Relaxed structures from a DFT study of interstitial H in amorphous Ga-Zn oxide (Ga:Zn = 5:1)

They can include metastable forms and reference structures, such as a clean host or a free molecule. Learned potentials proposed many of the starting structures, and made any amorphous part.

A periodic cell (Ga60HO102Zn12, charge +1), relaxed in HSE06:
175
Lattice="12.8299 0 0 0 12.8299 0 0 0 12.8299" pbc="T T T"
O 10.032 12.345 0.011
Ga 5.513 3.668 0.128
O 10.093 4.689 0.121
Ga 1.185 7.601 0.095
O 12.19 6.654 0.288
O 0.108 4.038 0.385
Ga 5.533 6.908 0.4
O 3.08 3.268 0.586
Ga 11.246 8.234 0.558
O 3.791 0.662 0.711
O 0.069 11.695 0.703
Ga 0.259 2.241 0.764
O 4.789 5.236 0.819
O 4.205 8.018 0.936
O 11.421 1.527 0.952
Ga 8.574 4.083 0.963
Ga 7.192 1.281 1.125
Ga 2.961 5.044 1.139
Ga 3.806 11.764 1.074
O 5.559 11.091 1.174
Ga 8.837 11.422 1.242
O 8.828 2.261 1.313
Ga 11.644 5.072 1.259
Ga 8.422 8.242 1.387
O 5.9 2.527 1.499
O 2.792 10.322 1.529
Ga 11.504 12.573 1.484
O 6.889 7.191 1.573
Ga 3.163 1.88 1.819
Zn 0.848 10.056 1.774
O 1.524 7.965 1.952
O 8.026 9.917 2.112
O 7.588 12.602 2.079
O 1.342 1.662 2.192
O 11.231 8.789 2.322
O 10.309 11.5 2.441
O 9.15 6.948 2.536
O 7.952 4.505 2.587
Zn 3.5 8.738 2.58
Zn 10.252 2.184 2.69
O 11.107 3.903 2.693
O 2.195 5.154 2.804
Ga 6.58 10.957 2.8
O 12.101 6.159 2.943
Ga 7.405 6.191 3.143
Ga 1.077 6.631 3.136
Zn 6.385 3.437 3.228
O 11.986 0.554 3.342
O 3.72 2.47 3.435
Ga 10.63 7.455 3.453
O 12.815 10.455 3.491
O 4.444 12.398 3.515
O 5.376 9.766 3.714
Ga 10.966 10.265 3.654
Ga 0.848 1.035 3.911
O 5.925 5.145 3.928
O 9.446 1.129 4.225
O 6.397 1.759 4.205
Zn 2.337 3.738 4.179
O 2.776 9.756 4.241
Ga 11.355 4.809 4.287
Ga 4.644 1.172 4.367
O 4.199 7.352 4.431
O 7.199 11.638 4.51
Ga 7.74 0.574 4.554
O 7.289 7.377 4.595
O 10.062 8.918 4.603
Ga 4.195 10.948 4.585
Ga 1.203 10.718 4.761
O 1.731 12.477 4.802
Ga 10.965 0.33 4.863
O 0.985 2.573 4.888
O 10.466 6.314 4.949
O 1.348 7.093 4.86
Ga 5.736 8.442 5.03
Ga 4.693 5.7 5.098
O 10.931 11.406 5.369
O 10.566 3.551 5.477
Ga 2.713 8.261 5.524
O 12.806 4.837 5.557
Ga 8.56 8.4 5.557
O 3.513 4.388 5.653
O 7.059 9.351 6.041
O 12.169 1.053 6.084
O 3.922 1.409 6.087
Ga 12.356 3.006 6.055
O 1.27 9.614 6.216
O 4.408 8.799 6.448
Ga 7.222 11.268 6.391
O 4.216 11.409 6.358
O 7.442 0.361 6.473
Ga 1.105 5.966 6.525
Ga 10.897 6.776 6.634
Zn 2.751 12.72 6.574
Ga 4.206 3.075 6.748
O 5.367 6.075 6.892
O 6.097 3.204 6.953
O 2.535 7.088 7.022
O 9.437 7.793 7.116
O 8.831 10.615 7.162
Ga 10.529 11.188 7.164
Ga 9.922 3.867 7.254
O 12.573 7.213 7.282
O 8.337 5.178 7.389
Ga 7.238 1.81 7.545
Ga 6.589 4.892 7.605
Ga 0.279 8.951 7.551
O 1.241 12.185 7.744
Ga 12.576 0.495 7.819
O 11.587 3.008 7.774
Ga 4.661 10.185 7.827
O 8.897 2.453 7.921
Ga 4.188 7.212 7.875
O 1.208 4.708 8.01
O 10.651 5.573 8.043
O 11.516 9.82 8.018
O 6.417 10.769 8.091
O 10.936 12.632 8.231
O 3.853 3.377 8.548
Ga 7.85 9.586 8.452
Ga 8.946 6.539 8.601
O 7.539 7.805 8.98
O 4.619 8.64 8.966
O 1.299 9.207 9.037
Ga 1.739 10.966 9.066
O 3.561 11.246 9.07
Zn 9.906 1.315 9.192
O 6.368 1.589 9.226
Zn 0.007 3.414 9.157
Ga 2.631 4.731 9.158
O 0.329 1.475 9.275
Zn 12.109 6.195 9.318
O 3.551 6.265 9.397
O 6.36 4.576 9.459
Ga 10.708 9.463 9.648
Ga 5.313 3.06 9.661
O 8.989 10.033 9.836
O 10.629 7.63 9.893
Zn 2.26 7.67 10.034
O 8.778 12.786 10.107
O 8.979 5.469 10.308
Zn 5.961 8.097 10.25
O 0.761 6.506 10.448
O 3.09 0.923 10.509
Ga 7.12 0.539 10.591
Ga 1.221 0.658 10.616
O 11.967 4.535 10.551
O 0.953 11.659 10.638
Ga 4.038 12.157 10.627
O 1.958 3.845 10.671
O 10.015 2.463 10.831
H 10.216 7.474 10.761
Ga 7.262 5.308 10.942
O 5.844 12.1 10.944
O 11.152 10.642 10.985
Ga 10.241 4.243 11.113
Ga 9.373 11.392 11.189
O 4.738 3.023 11.391
O 6.203 6.657 11.521
Ga 0.726 5.019 11.628
Ga 2.907 2.501 11.679
O 2.304 8.539 11.747
O 5.495 9.258 11.745
Ga 12.716 10.822 11.939
O 1.209 1.65 12.133
O 3.58 11.159 12.079
O 7.484 1.279 12.177
Ga 6.233 10.818 12.285
Zn 9.662 1.442 12.419
O 7.249 4.232 12.447
O 8.035 10.906 12.396
Ga 3.737 9.327 12.502
O 1.995 5.923 12.73
O 9.557 8.359 12.791
O 12.775 9.156 12.774

A periodic cell (Ga60HO102Zn12, charge +1), relaxed in r2SCAN:
175
Lattice="12.8299 0 0 0 12.8299 0 0 0 12.8299" pbc="T T T"
Ga 1.116 7.593 0.01
O 10.035 12.339 0.023
Ga 5.488 3.674 0.139
O 10.092 4.646 0.129
O 12.125 6.638 0.273
O 0.115 4.04 0.398
Ga 5.523 6.935 0.403
Ga 11.158 8.217 0.473
O 3.108 3.287 0.591
O 3.807 0.671 0.717
O 0.03 11.621 0.687
Ga 0.261 2.248 0.783
O 4.798 5.255 0.836
O 11.42 1.522 0.961
Ga 8.559 4.073 0.959
O 4.164 8.004 0.959
Ga 7.175 1.272 1.125
Ga 2.966 5.072 1.143
Ga 3.786 11.769 1.081
O 5.543 11.091 1.198
O 8.815 2.248 1.322
Ga 11.63 5.067 1.256
Ga 8.82 11.417 1.27
Ga 8.384 8.28 1.424
O 5.887 2.523 1.505
O 2.769 10.318 1.525
Ga 11.529 12.567 1.514
O 6.859 7.218 1.599
Ga 3.184 1.898 1.828
Zn 0.804 10.006 1.76
O 1.462 7.99 1.898
O 7.577 12.615 2.125
O 1.36 1.67 2.198
O 7.999 9.945 2.165
O 11.225 8.805 2.254
O 9.149 6.952 2.519
O 10.293 11.523 2.46
O 7.956 4.496 2.594
Zn 3.456 8.723 2.588
Zn 10.234 2.204 2.697
O 11.117 3.897 2.699
O 2.206 5.183 2.812
Ga 6.551 11.003 2.849
O 12.097 6.165 2.943
Ga 7.396 6.185 3.128
Ga 1.07 6.659 3.117
Zn 6.376 3.436 3.231
O 12.025 0.513 3.326
O 3.744 2.482 3.45
Ga 10.657 7.459 3.411
O 12.807 10.444 3.497
O 4.538 12.383 3.527
Ga 10.958 10.263 3.638
O 5.422 9.79 3.805
Ga 0.87 1.033 3.919
O 5.926 5.146 3.926
O 9.465 1.147 4.21
O 6.417 1.766 4.211
Zn 2.357 3.77 4.178
O 2.781 9.751 4.222
Ga 11.344 4.825 4.292
Ga 4.664 1.174 4.383
O 4.213 7.37 4.437
Ga 7.763 0.579 4.553
O 7.285 7.395 4.569
O 10.079 8.911 4.568
Ga 4.183 10.955 4.614
O 7.267 11.62 4.581
Ga 10.973 0.317 4.838
O 1.348 7.127 4.841
Ga 1.208 10.726 4.757
O 1.791 12.474 4.767
O 1.042 2.578 4.886
O 10.439 6.331 4.947
Ga 4.702 5.716 5.104
Ga 5.761 8.448 5.089
O 10.879 11.403 5.369
O 10.58 3.544 5.471
O 12.826 4.845 5.533
Ga 2.72 8.27 5.521
Ga 8.615 8.305 5.513
O 3.522 4.407 5.662
O 12.219 1.033 6.009
Ga 12.389 3.005 6.01
O 3.947 1.419 6.103
O 7.165 9.267 6.198
O 1.301 9.655 6.237
O 4.147 11.435 6.377
O 7.472 0.42 6.488
Ga 1.101 5.982 6.527
O 4.425 8.826 6.457
Ga 7.265 11.345 6.466
Zn 2.714 12.771 6.588
Ga 4.24 3.096 6.749
Ga 10.903 6.755 6.655
O 5.393 6.117 6.892
O 6.132 3.263 6.959
O 2.547 7.098 7.016
O 9.449 7.812 7.11
O 12.59 7.238 7.232
Ga 10.535 11.239 7.184
Ga 9.964 3.87 7.264
O 8.397 5.231 7.439
O 8.824 10.714 7.351
Ga 0.252 8.974 7.534
Ga 7.267 1.873 7.556
Ga 6.645 4.963 7.631
O 11.648 2.902 7.737
O 1.202 12.258 7.737
Ga 12.548 0.63 7.818
Ga 4.602 10.224 7.834
Ga 4.191 7.219 7.883
O 8.931 2.482 7.961
O 1.234 4.715 8
O 10.753 5.482 8.006
O 11.511 9.878 8.022
O 6.369 10.768 8.074
Ga 7.715 9.392 8.197
O 10.932 12.706 8.223
O 3.862 3.369 8.551
Ga 9.081 6.569 8.729
O 7.483 7.722 8.993
O 4.578 8.665 8.981
O 1.265 9.226 9.036
Ga 1.678 11.002 9.036
Zn 0.006 3.483 9.117
O 3.51 11.263 9.073
Zn 9.904 1.299 9.216
O 6.391 1.597 9.229
Ga 2.652 4.728 9.156
O 0.337 1.537 9.311
O 3.552 6.279 9.411
Zn 12.038 6.305 9.445
O 6.339 4.602 9.468
Ga 10.694 9.325 9.611
Ga 5.326 3.066 9.664
O 10.546 7.55 9.655
O 8.826 9.816 9.928
Zn 2.254 7.702 10.008
O 8.763 12.703 10.059
O 8.978 5.378 10.317
Zn 5.887 8.076 10.261
O 3.079 0.929 10.511
O 0.753 6.553 10.514
Ga 7.12 0.51 10.579
Ga 1.202 0.672 10.63
O 11.977 4.537 10.553
H 8.589 9.127 10.58
O 0.895 11.674 10.626
Ga 4.014 12.161 10.627
O 1.98 3.857 10.681
O 10.038 2.421 10.845
Ga 7.263 5.301 10.949
O 11.067 10.609 10.901
O 5.826 12.086 10.934
Ga 10.252 4.218 11.117
Ga 9.389 11.441 11.251
O 4.747 3.006 11.394
O 6.215 6.665 11.534
Ga 0.732 5.002 11.63
Ga 2.913 2.5 11.684
O 2.287 8.562 11.728
O 5.481 9.234 11.787
Ga 12.651 10.796 11.887
O 3.573 11.167 12.086
O 7.517 1.218 12.179
O 1.221 1.648 12.163
Ga 6.2 10.822 12.299
O 8.015 10.911 12.404
Zn 9.688 1.455 12.459
O 7.232 4.214 12.453
Ga 3.699 9.332 12.533
O 12.688 9.105 12.639
O 1.984 5.932 12.735
O 9.453 8.477 12.789

A periodic cell (Ga60HO102Zn12, charge +1), relaxed in HSE06:
175
Lattice="12.8299 0 0 0 12.8299 0 0 0 12.8299" pbc="T T T"
O 10.013 12.351 0.032
O 10.089 4.649 0.131
Ga 5.466 3.685 0.152
O 12.124 6.649 0.281
O 0.109 4.038 0.394
Ga 5.52 6.929 0.431
Ga 11.162 8.224 0.486
O 3.123 3.267 0.591
O 3.818 0.643 0.701
O 12.798 11.645 0.653
Ga 0.25 2.244 0.778
O 4.761 5.271 0.835
O 4.226 8.136 0.884
O 11.407 1.536 0.973
Ga 8.554 4.084 0.958
Ga 7.168 1.289 1.125
Ga 2.934 5.041 1.143
Ga 3.745 11.737 1.056
O 5.505 11.066 1.191
O 8.804 2.263 1.329
Ga 11.634 5.073 1.254
Ga 8.801 11.422 1.281
Ga 8.377 8.294 1.445
O 5.89 2.542 1.514
Ga 11.493 12.582 1.51
O 6.865 7.205 1.61
Zn 0.713 10.057 1.75
O 2.614 10.524 1.724
Ga 3.18 1.858 1.811
O 1.487 7.981 1.879
O 7.544 12.614 2.098
O 1.355 1.652 2.174
O 7.965 9.96 2.159
O 11.24 8.815 2.258
Zn 3.337 8.845 2.449
O 9.149 6.98 2.54
O 10.277 11.522 2.46
O 7.984 4.511 2.598
Zn 10.219 2.237 2.707
O 11.123 3.919 2.701
O 2.192 5.158 2.808
O 12.111 6.178 2.936
Ga 6.518 11.038 2.864
Ga 7.41 6.188 3.145
Ga 1.086 6.653 3.108
Zn 6.425 3.434 3.243
O 12.029 0.499 3.324
O 3.722 2.415 3.443
Ga 10.672 7.471 3.41
O 12.783 10.442 3.526
O 4.633 12.354 3.578
Ga 10.942 10.282 3.659
O 5.455 9.794 3.841
Ga 0.881 1.012 3.896
O 5.963 5.134 3.948
O 9.471 1.159 4.218
O 6.435 1.774 4.23
Zn 2.376 3.741 4.183
O 2.809 9.711 4.238
Ga 11.368 4.838 4.293
Ga 4.689 1.162 4.389
O 4.25 7.329 4.485
Ga 7.777 0.594 4.593
O 7.296 7.386 4.588
O 10.078 8.914 4.564
Ga 4.197 10.927 4.633
O 7.304 11.636 4.59
Ga 1.24 10.701 4.726
O 1.801 12.458 4.749
Ga 10.981 0.325 4.833
O 1.368 7.112 4.83
O 1.028 2.558 4.862
O 10.476 6.344 4.944
Ga 4.739 5.687 5.131
Ga 5.768 8.433 5.09
O 10.841 11.421 5.371
O 10.594 3.559 5.468
O 0.019 4.832 5.524
Ga 2.756 8.232 5.501
Ga 8.623 8.305 5.51
O 3.562 4.366 5.654
O 12.215 1.03 6.018
Ga 12.393 2.998 5.996
O 3.967 1.404 6.106
O 7.183 9.266 6.201
O 1.296 9.652 6.217
O 4.121 11.403 6.394
O 7.473 0.422 6.51
Ga 1.096 5.987 6.524
O 4.444 8.807 6.47
Ga 7.275 11.342 6.463
Zn 2.713 12.759 6.569
Ga 10.906 6.758 6.658
Ga 4.262 3.072 6.76
O 5.399 6.087 6.922
O 6.145 3.254 6.989
O 2.55 7.086 7.006
O 9.451 7.803 7.101
O 12.591 7.245 7.217
Ga 10.53 11.249 7.185
Ga 9.979 3.865 7.259
O 8.824 10.723 7.36
O 8.403 5.218 7.458
Ga 0.245 8.986 7.505
Ga 7.28 1.87 7.578
O 11.659 2.91 7.721
Ga 6.657 4.95 7.656
O 1.21 12.264 7.749
Ga 12.552 0.623 7.818
Ga 4.604 10.205 7.842
Ga 4.189 7.21 7.874
O 8.945 2.48 7.961
O 1.236 4.718 8.002
O 10.754 5.484 8.002
O 11.501 9.88 8.012
O 6.368 10.756 8.062
Ga 7.719 9.392 8.177
O 10.938 12.704 8.23
O 3.874 3.357 8.558
Ga 9.088 6.561 8.725
O 7.506 7.723 8.974
O 4.579 8.642 8.981
O 1.249 9.233 9.012
Ga 1.678 11.001 9.034
Zn 0.005 3.482 9.107
Ga 2.657 4.708 9.146
O 3.51 11.235 9.104
Zn 9.903 1.297 9.228
O 6.402 1.61 9.248
O 0.331 1.534 9.308
O 3.53 6.268 9.393
O 6.345 4.605 9.492
Zn 12.013 6.303 9.466
O 10.535 7.558 9.643
Ga 10.675 9.332 9.592
Ga 5.333 3.072 9.678
O 8.819 9.819 9.921
Zn 2.205 7.674 9.955
O 8.751 12.709 10.081
Zn 5.945 8.044 10.211
O 8.974 5.384 10.333
O 3.063 0.91 10.531
O 0.72 6.558 10.542
Ga 7.112 0.521 10.597
Ga 1.187 0.672 10.629
O 11.972 4.53 10.552
H 8.582 9.136 10.57
O 0.883 11.675 10.62
O 1.983 3.858 10.681
Ga 3.997 12.147 10.65
O 10.037 2.428 10.854
O 11.052 10.601 10.897
Ga 7.262 5.311 10.971
O 5.798 12.133 10.987
Ga 10.249 4.219 11.122
Ga 9.387 11.446 11.26
O 4.74 3.014 11.4
Ga 0.729 4.995 11.627
O 6.209 6.674 11.555
O 5.555 9.3 11.643
Ga 2.908 2.495 11.68
O 2.3 8.524 11.684
Ga 12.632 10.8 11.872
O 3.536 11.1 12.086
O 7.513 1.242 12.185
O 1.209 1.656 12.154
Ga 3.805 9.262 12.289
Ga 6.215 10.851 12.318
O 8.02 10.915 12.408
Zn 9.674 1.464 12.466
O 7.212 4.235 12.475
O 12.701 9.116 12.648
O 1.972 5.923 12.741
Ga 1.119 7.593 12.823
O 9.456 8.48 12.818

A periodic cell (Ga60HO102Zn12, charge +1), relaxed in r2SCAN:
175
Lattice="12.8299 0 0 0 12.8299 0 0 0 12.8299" pbc="T T T"
Ga 1.161 7.601 0.083
Ga 5.461 3.651 0.173
O 10.114 4.646 0.195
O 12.174 6.62 0.255
O 0.121 4.023 0.373
Ga 5.512 6.947 0.411
Ga 11.197 8.197 0.496
O 3.128 3.286 0.59
O 3.797 0.688 0.685
O 0.07 11.654 0.676
Ga 0.266 2.227 0.774
O 4.794 5.26 0.829
O 11.421 1.51 0.929
Ga 8.567 4.053 1.013
O 4.15 8.007 0.954
Ga 7.167 1.267 1.137
Ga 2.964 5.069 1.141
Ga 3.784 11.786 1.06
O 5.541 11.111 1.172
Ga 8.831 11.403 1.243
O 8.822 2.228 1.327
Ga 11.688 5.061 1.291
Ga 8.395 8.242 1.408
O 5.878 2.51 1.535
O 2.788 10.319 1.511
Ga 11.517 12.549 1.467
O 6.854 7.204 1.604
Ga 3.189 1.893 1.832
Zn 0.832 10.029 1.761
O 1.501 7.981 1.941
O 8.008 9.918 2.137
O 7.589 12.597 2.092
O 1.363 1.664 2.194
O 11.22 8.773 2.27
O 10.302 11.504 2.441
O 9.134 6.919 2.525
O 7.951 4.483 2.636
Zn 3.505 8.748 2.605
Zn 10.283 2.148 2.677
O 11.166 3.85 2.703
O 2.199 5.168 2.807
Ga 6.557 10.98 2.802
O 12.114 6.146 2.927
Ga 1.083 6.649 3.139
Ga 7.392 6.187 3.156
O 12.002 0.531 3.318
Zn 6.355 3.442 3.255
O 3.744 2.502 3.446
Ga 10.628 7.442 3.419
O 12.808 10.444 3.478
O 4.442 12.424 3.486
Ga 10.963 10.253 3.631
O 5.347 9.789 3.706
Ga 0.858 1.023 3.91
O 5.908 5.156 3.937
O 9.467 1.124 4.207
O 6.401 1.772 4.223
Zn 2.353 3.763 4.183
O 2.751 9.761 4.232
Ga 11.37 4.784 4.287
Ga 4.646 1.183 4.383
O 4.189 7.374 4.434
Ga 7.756 0.592 4.543
O 10.047 8.916 4.546
O 7.185 11.662 4.512
O 7.269 7.398 4.588
Ga 4.151 10.981 4.565
Ga 10.974 0.297 4.846
Ga 1.176 10.723 4.771
O 1.762 12.469 4.783
O 1.042 2.561 4.886
O 10.461 6.288 4.908
O 1.34 7.112 4.863
Ga 5.72 8.472 5.032
Ga 4.691 5.729 5.12
O 10.935 11.379 5.375
O 10.593 3.522 5.483
O 0.008 4.826 5.54
Ga 2.693 8.283 5.54
Ga 8.547 8.44 5.512
O 3.514 4.41 5.667
O 12.211 1.024 6.025
Ga 12.403 2.983 6.023
O 7.048 9.383 6.04
O 3.94 1.428 6.108
O 1.264 9.638 6.241
O 4.19 11.447 6.337
Ga 7.208 11.313 6.384
O 7.479 0.404 6.469
Ga 1.119 5.963 6.535
O 4.394 8.829 6.455
Ga 10.934 6.74 6.59
Zn 2.728 12.757 6.584
Ga 4.24 3.104 6.754
O 5.372 6.107 6.917
O 6.14 3.268 6.969
O 2.548 7.09 7.029
O 9.487 7.829 7.005
O 12.594 7.217 7.243
O 8.809 10.664 7.177
Ga 10.53 11.189 7.19
Ga 10.013 3.853 7.28
Ga 7.271 1.856 7.539
O 8.363 5.278 7.554
Ga 0.232 8.963 7.559
Ga 6.616 4.961 7.658
O 1.211 12.232 7.73
Ga 12.551 0.582 7.821
O 11.666 2.898 7.76
Ga 4.624 10.227 7.812
O 10.752 5.481 7.949
Ga 4.192 7.25 7.892
O 8.927 2.498 7.959
O 1.268 4.675 7.985
O 11.489 9.833 8.056
O 6.371 10.85 8.076
O 10.922 12.673 8.217
Ga 9.004 6.775 8.53
Ga 7.784 9.664 8.453
O 3.892 3.395 8.56
O 7.473 7.865 8.922
O 4.6 8.691 8.982
O 1.29 9.211 9.03
Ga 1.695 10.984 9.033
O 3.524 11.275 9.041
Zn 0.068 3.447 9.121
Zn 9.9 1.28 9.19
O 6.392 1.58 9.216
Ga 2.666 4.748 9.165
O 0.328 1.496 9.318
O 3.574 6.293 9.425
Zn 12.011 6.268 9.367
O 6.407 4.554 9.514
O 10.462 7.491 9.637
Ga 5.334 3.037 9.674
Ga 10.616 9.294 9.66
O 8.931 10.008 9.848
Zn 2.241 7.691 10.016
O 8.782 12.761 10.111
Zn 5.944 8.133 10.252
O 0.749 6.499 10.41
O 3.093 0.928 10.496
O 11.984 4.511 10.548
Ga 7.119 0.51 10.584
Ga 1.219 0.645 10.632
O 9.024 5.514 10.587
O 0.92 11.651 10.625
Ga 4.027 12.154 10.606
O 1.982 3.85 10.674
O 9.985 2.406 10.852
O 5.838 12.069 10.918
Ga 7.185 5.277 11.023
H 9.367 6.337 11.002
O 11.114 10.52 10.974
Ga 9.372 11.338 11.177
Ga 10.367 4.106 11.259
O 4.754 3.006 11.401
O 6.218 6.701 11.537
Ga 0.741 5.023 11.613
Ga 2.918 2.488 11.684
O 2.278 8.551 11.735
O 5.466 9.239 11.786
Ga 12.685 10.776 11.902
O 3.554 11.175 12.066
O 7.468 1.248 12.184
O 1.232 1.641 12.153
Ga 6.218 10.811 12.289
Zn 9.616 1.37 12.432
O 8.021 10.895 12.403
O 7.225 4.203 12.507
Ga 3.69 9.343 12.529
O 1.999 5.934 12.716
O 12.742 9.116 12.743
O 9.487 8.311 12.78
O 10.045 12.301 12.826

A periodic cell (Ga60HO102Zn12, charge +1), relaxed in HSE06:
175
Lattice="12.8299 0 0 0 12.8299 0 0 0 12.8299" pbc="T T T"
Ga 1.144 7.587 0.088
Ga 5.431 3.646 0.169
O 10.115 4.613 0.219
O 12.161 6.602 0.265
O 0.113 4.008 0.354
Ga 5.508 6.948 0.418
Ga 11.187 8.172 0.523
O 3.138 3.289 0.573
O 3.795 0.685 0.689
O 0.062 11.632 0.66
Ga 0.261 2.218 0.776
O 4.776 5.264 0.807
O 11.423 1.486 0.933
O 4.145 8.006 0.948
Ga 8.543 4.056 1.013
Ga 3.78 11.786 1.042
Ga 7.163 1.274 1.137
Ga 2.951 5.07 1.122
O 5.535 11.13 1.172
O 8.813 2.236 1.327
Ga 11.693 5.039 1.291
Ga 8.818 11.401 1.252
Ga 8.381 8.248 1.437
O 5.882 2.518 1.526
O 2.788 10.318 1.498
Ga 11.524 12.525 1.467
O 6.845 7.204 1.613
Ga 3.191 1.897 1.819
Zn 0.829 10.014 1.759
O 1.497 7.967 1.935
O 7.986 9.928 2.148
O 7.585 12.601 2.078
O 1.373 1.657 2.181
O 11.205 8.738 2.291
O 10.304 11.475 2.426
O 7.947 4.5 2.634
O 9.105 6.937 2.57
Zn 3.512 8.751 2.6
Zn 10.282 2.162 2.662
O 11.216 3.831 2.707
O 2.196 5.166 2.787
Ga 6.54 11.013 2.811
O 12.117 6.137 2.925
Ga 1.084 6.643 3.139
Zn 6.35 3.462 3.244
Ga 7.378 6.198 3.173
O 12.043 0.472 3.285
O 3.783 2.506 3.415
Ga 10.619 7.411 3.448
O 12.796 10.418 3.477
O 4.463 12.438 3.49
Ga 10.951 10.225 3.625
O 5.332 9.82 3.71
Ga 0.896 0.957 3.878
O 5.919 5.171 3.954
O 9.495 1.119 4.186
O 6.422 1.799 4.222
Zn 2.408 3.773 4.173
O 2.745 9.746 4.226
Ga 11.452 4.768 4.283
Ga 4.672 1.198 4.373
O 4.193 7.38 4.447
O 7.176 11.72 4.51
Ga 7.78 0.634 4.553
O 7.24 7.417 4.608
O 10.038 8.895 4.551
Ga 4.113 11.003 4.554
O 1.805 12.413 4.745
Ga 11.001 0.273 4.805
Ga 1.167 10.692 4.761
O 1.192 2.463 4.87
O 10.504 6.233 4.92
O 1.335 7.12 4.855
Ga 5.707 8.511 5.035
Ga 4.717 5.751 5.146
O 10.745 3.435 5.449
O 0.156 4.757 5.443
O 10.892 11.367 5.352
Ga 2.691 8.276 5.53
Ga 8.521 8.468 5.502
O 3.572 4.4 5.66
O 12.277 0.958 5.947
Ga 12.567 2.916 5.928
O 7.046 9.445 6.006
O 3.987 1.438 6.103
O 1.243 9.633 6.237
O 4.151 11.446 6.325
Ga 7.202 11.36 6.365
O 7.51 0.46 6.47
Ga 1.092 5.97 6.531
O 4.385 8.838 6.453
Ga 10.85 6.682 6.632
Zn 2.719 12.783 6.568
Ga 4.295 3.108 6.752
O 6.192 3.314 7.008
O 5.344 6.125 6.95
O 2.523 7.099 7.019
O 9.46 7.842 6.987
O 12.541 7.201 7.215
O 8.787 10.735 7.205
Ga 10.524 11.213 7.171
Ga 10.257 3.675 7.252
Ga 7.335 1.908 7.548
Ga 0.197 8.942 7.532
O 11.905 2.755 7.687
Ga 6.605 5.019 7.721
O 8.312 5.444 7.721
O 1.205 12.299 7.74
Ga 12.532 0.666 7.815
Ga 4.596 10.248 7.797
O 10.856 5.311 7.857
Ga 4.155 7.278 7.894
O 9.025 2.506 7.95
O 1.274 4.688 7.985
O 11.468 9.843 8.033
O 6.328 10.93 8.046
O 10.915 12.709 8.171
Ga 7.75 9.819 8.502
O 3.914 3.4 8.553
Ga 8.853 6.967 8.559
O 7.385 8.044 8.941
O 4.552 8.723 8.972
O 1.245 9.229 9.002
Ga 1.663 11.002 9
O 3.494 11.281 9.032
Ga 2.681 4.754 9.144
Zn 9.896 1.233 9.246
O 6.456 1.62 9.224
Zn 0.152 3.398 9.172
Zn 11.95 6.204 9.342
O 0.255 1.442 9.428
O 3.53 6.32 9.424
O 6.369 4.575 9.561
O 10.411 7.489 9.552
Ga 10.617 9.299 9.633
Ga 5.345 3.037 9.68
O 8.948 10.03 9.862
Zn 2.162 7.7 10.015
O 8.767 12.733 10.132
Zn 5.872 8.166 10.27
O 0.67 6.509 10.416
O 3.074 0.913 10.502
O 11.963 4.476 10.534
Ga 7.113 0.509 10.594
O 1.962 3.848 10.643
O 0.927 11.612 10.635
Ga 4.011 12.142 10.596
Ga 1.211 0.6 10.681
O 9.022 5.515 10.692
O 9.97 2.399 10.87
O 5.826 12.073 10.913
O 11.119 10.488 10.973
Ga 7.176 5.289 11.051
H 9.343 6.325 11.128
Ga 9.38 11.324 11.208
Ga 10.349 4.1 11.271
O 4.739 2.988 11.395
O 6.219 6.726 11.544
Ga 0.714 5.026 11.597
Ga 2.903 2.485 11.668
O 2.256 8.542 11.745
O 5.435 9.266 11.8
Ga 12.688 10.738 11.899
O 3.542 11.175 12.06
O 7.466 1.235 12.191
O 1.245 1.632 12.173
Ga 6.207 10.823 12.297
O 8.011 10.884 12.413
Zn 9.617 1.362 12.452
O 7.197 4.206 12.522
Ga 3.662 9.345 12.537
O 1.975 5.922 12.699
O 9.477 8.277 12.813
O 12.723 9.094 12.763
O 10.038 12.286 12.828
